Relaxed crystal structures

Sr2TiVN4 (P4mm), relaxed in r2SCAN:
{"group": "P4mm", "cell": {"a": 3.864, "c": 7.6}, "sites": [["Sr", "1a", 0, 0, 0.85], ["Sr", "1b", 0.5, 0.5, 0.1851], ["Ti", "1a", 0, 0, 0.435], ["V", "1b", 0.5, 0.5, 0.61], ["N", "1a", 0, 0, 0.1921], ["N", "1b", 0.5, 0.5, 0.8382], ["N", "2c", 0.5, 0, 0.5232]]}

CaTiN2 (P4/nmm), no spin, relaxed in r2SCAN:
{"group": "P4/nmm", "origin": 2, "cell": {"a": 3.779, "c": 7.528}, "sites": [["Ca", "2c", 0.25, 0.25, 0.3501], ["Ti", "2c", 0.25, 0.25, 0.9076], ["N", "2a", 0.75, 0.25, 0], ["N", "2c", 0.25, 0.25, 0.6638]]}

Sr2La3Cr2Ti2N10 (I4/mmm), relaxed in r2SCAN:
{"group": "I4/mmm", "cell": {"a": 3.858, "c": 35.504}, "sites": [["La", "2b", 0, 0, 0.5], ["La", "4e", 0, 0, 0.3983], ["Sr", "4e", 0, 0, 0.1778], ["Cr", "4e", 0, 0, 0.0574], ["Ti", "4e", 0, 0, 0.2693], ["N", "8g", 0, 0.5, 0.0489], ["N", "4e", 0, 0, 0.1084], ["N", "4e", 0, 0, 0.3208], ["N", "4d", 0, 0.5, 0.25]]}

Mg4Ti3VN8 (R-3m), relaxed in r2SCAN:
{"group": "R-3m", "cell": {"a": 5.986, "c": 14.919}, "sites": [["V", "3a", 0, 0, 0], ["Ti", "9e", 0.5, 0, 0], ["Mg", "3b", 0, 0, 0.5], ["Mg", "9d", 0.5, 0, 0.5], ["N", "6c", 0, 0, 0.2561], ["N", "18h", 0.501, 0.499, 0.2572]]}

MgVN2 (P63/mmc), no spin, relaxed in r2SCAN:
{"group": "P6_3/mmc", "cell": {"a": 2.858, "c": 10.213}, "sites": [["Mg", "2a", 0, 0, 0], ["V", "2d", "1/3", "2/3", 0.75], ["N", "4f", "1/3", "2/3", 0.133]]}

Mg4Ti3VN8 (P63/mmc), relaxed in r2SCAN:
{"group": "P6_3/mmc", "cell": {"a": 2.976, "c": 40.162}, "sites": [["Ti", "2a", 0, 0, 0], ["Ti", "4f", "1/3", "2/3", 0.1245], ["V", "2d", "1/3", "2/3", 0.75], ["Mg", "4f", "1/3", "2/3", 0.5622], ["Mg", "4e", 0, 0, 0.1866], ["N", "4f", "1/3", "2/3", 0.0286], ["N", "4e", 0, 0, 0.0958], ["N", "4f", "1/3", "2/3", 0.6531], ["N", "4f", "1/3", "2/3", 0.2201]]}

Sr2TiVN4 (P4/nmm), relaxed in r2SCAN:
{"group": "P4/nmm", "origin": 2, "cell": {"a": 3.856, "c": 15.241}, "sites": [["V", "2c", 0.25, 0.25, 0.0438], ["N", "2c", 0.25, 0.25, 0.1584], ["Sr", "2c", 0.25, 0.25, 0.3299], ["Ti", "2c", 0.25, 0.25, 0.5441], ["N", "2c", 0.25, 0.25, 0.6643], ["Sr", "2c", 0.25, 0.25, 0.8373], ["N", "2a", 0.75, 0.25, 0], ["N", "2b", 0.75, 0.25, 0.5]]}

NaSr3Ti2V2N8 (P4mm), relaxed in r2SCAN:
{"group": "P4mm", "cell": {"a": 3.823, "c": 15.199}, "sites": [["V", "1a", 0, 0, 0.042], ["N", "1a", 0, 0, 0.1555], ["Sr", "1a", 0, 0, 0.3331], ["Ti", "1a", 0, 0, 0.5459], ["N", "1a", 0, 0, 0.6647], ["Na", "1a", 0, 0, 0.8322], ["V", "1b", 0.5, 0.5, 0.9583], ["N", "1b", 0.5, 0.5, 0.8498], ["Sr", "1b", 0.5, 0.5, 0.6821], ["Ti", "1b", 0.5, 0.5, 0.4556], ["N", "1b", 0.5, 0.5, 0.3336], ["Sr", "1b", 0.5, 0.5, 0.1637], ["N", "2c", 0.5, 0, 0.0088], ["N", "2c", 0.5, 0, 0.498]]}

LaTiN2 (P4/nmm), relaxed in PBEsol:
{"group": "P4/nmm", "origin": 2, "cell": {"a": 3.813, "c": 7.694}, "sites": [["Ti", "2c", 0.25, 0.25, 0.0854], ["N", "2c", 0.25, 0.25, 0.3327], ["La", "2c", 0.25, 0.25, 0.6547], ["N", "2a", 0.75, 0.25, 0]]}

Ca2TiVN4 (P21/m), relaxed in r2SCAN:
{"group": "P2_1/m", "cell": {"a": 3.56, "b": 3.903, "c": 14.866, "beta": 92.01}, "sites": [["Ca", "2e", 0.2027, 0.25, 0.1667], ["Ca", "2e", 0.2748, 0.25, 0.677], ["Ti", "2e", 0.243, 0.25, 0.4525], ["V", "2e", 0.2893, 0.25, 0.9552], ["N", "2e", 0.224, 0.25, 0.3285], ["N", "2e", 0.2934, 0.25, 0.8371], ["N", "2e", 0.7524, 0.25, 0.5162], ["N", "2e", 0.7814, 0.25, 0.0178]]}

Sr4CaTi4VN10 (P21/m), relaxed in r2SCAN:
{"group": "P2_1/m", "cell": {"a": 3.832, "b": 3.874, "c": 38.072, "beta": 90.82}, "sites": [["V", "2e", 0.2861, 0.25, 0.9832], ["N", "2e", 0.2855, 0.25, 0.9377], ["Sr", "2e", 0.3026, 0.25, 0.8717], ["Sr", "2e", 0.2743, 0.25, 0.6704], ["Sr", "2e", 0.2453, 0.25, 0.4672], ["Sr", "2e", 0.2163, 0.25, 0.2641], ["Ti", "2e", 0.291, 0.25, 0.7875], ["Ti", "2e", 0.262, 0.25, 0.584], ["Ti", "2e", 0.233, 0.25, 0.3806], ["Ti", "2e", 0.2041, 0.25, 0.1771], ["N", "2e", 0.2842, 0.25, 0.7395], ["N", "2e", 0.2552, 0.25, 0.536], ["N", "2e", 0.2262, 0.25, 0.3325], ["N", "2e", 0.1976, 0.25, 0.1287], ["Ca", "2e", 0.1793, 0.25, 0.0645], ["N", "2e", 0.773, 0.25, 0.0025], ["N", "2e", 0.7066, 0.25, 0.1952], ["N", "2e", 0.7356, 0.25, 0.3989], ["N", "2e", 0.7646, 0.25, 0.6025], ["N", "2e", 0.7937, 0.25, 0.8062]]}

Mg2ScTi2VN6 (P3m1), relaxed in PBEsol:
{"group": "P3m1", "cell": {"a": 2.989, "c": 14.908}, "sites": [["V", "1a", 0, 0, 0], ["N", "1b", "1/3", "2/3", 0.0763], ["Sc", "1c", "2/3", "1/3", 0.164], ["N", "1a", 0, 0, 0.2552], ["Ti", "1b", "1/3", "2/3", 0.3368], ["N", "1c", "2/3", "1/3", 0.4117], ["Mg", "1a", 0, 0, 0.5036], ["N", "1b", "1/3", "2/3", 0.5921], ["Ti", "1c", "2/3", "1/3", 0.6693], ["N", "1a", 0, 0, 0.7454], ["Mg", "1b", "1/3", "2/3", 0.8356], ["N", "1c", "2/3", "1/3", 0.9248]]}

Mg3CrTi2N6 (P2/c), relaxed in PBEsol:
{"group": "P2/c", "cell": {"a": 14.836, "b": 2.967, "c": 5.137, "beta": 90.07}, "sites": [["Mg", "2e", 0, 0.2473, 0.25], ["Mg", "4g", 0.3359, 0.2464, 0.5844], ["Cr", "2f", 0.5, 0.2852, 0.25], ["Ti", "4g", 0.1681, 0.2573, 0.9179], ["N", "4g", 0.091, 0.2532, 0.5837], ["N", "4g", 0.2453, 0.2534, 0.2507], ["N", "4g", 0.4263, 0.2461, 0.918]]}

Ca6Ti5VN12 (Pmm2), relaxed in r2SCAN:
{"group": "Pmm2", "cell": {"a": 3.602, "b": 3.92, "c": 22.435}, "sites": [["V", "1a", 0, 0, 0.0317], ["N", "1a", 0, 0, 0.1091], ["Ca", "1a", 0, 0, 0.2157], ["Ti", "1a", 0, 0, 0.3611], ["N", "1a", 0, 0, 0.4429], ["Ca", "1a", 0, 0, 0.5488], ["Ti", "1a", 0, 0, 0.6971], ["N", "1a", 0, 0, 0.7789], ["Ca", "1a", 0, 0, 0.884], ["Ti", "1d", 0.5, 0.5, 0.9714], ["N", "1d", 0.5, 0.5, 0.8894], ["Ca", "1d", 0.5, 0.5, 0.7834], ["Ti", "1d", 0.5, 0.5, 0.6351], ["N", "1d", 0.5, 0.5, 0.5531], ["Ca", "1d", 0.5, 0.5, 0.4479], ["Ti", "1d", 0.5, 0.5, 0.2994], ["N", "1d", 0.5, 0.5, 0.2169], ["Ca", "1d", 0.5, 0.5, 0.1116], ["N", "1b", 0, 0.5, 0.0125], ["N", "1b", 0, 0.5, 0.3394], ["N", "1b", 0, 0.5, 0.6756], ["N", "1c", 0.5, 0, 0.9936], ["N", "1c", 0.5, 0, 0.3198], ["N", "1c", 0.5, 0, 0.6564]]}
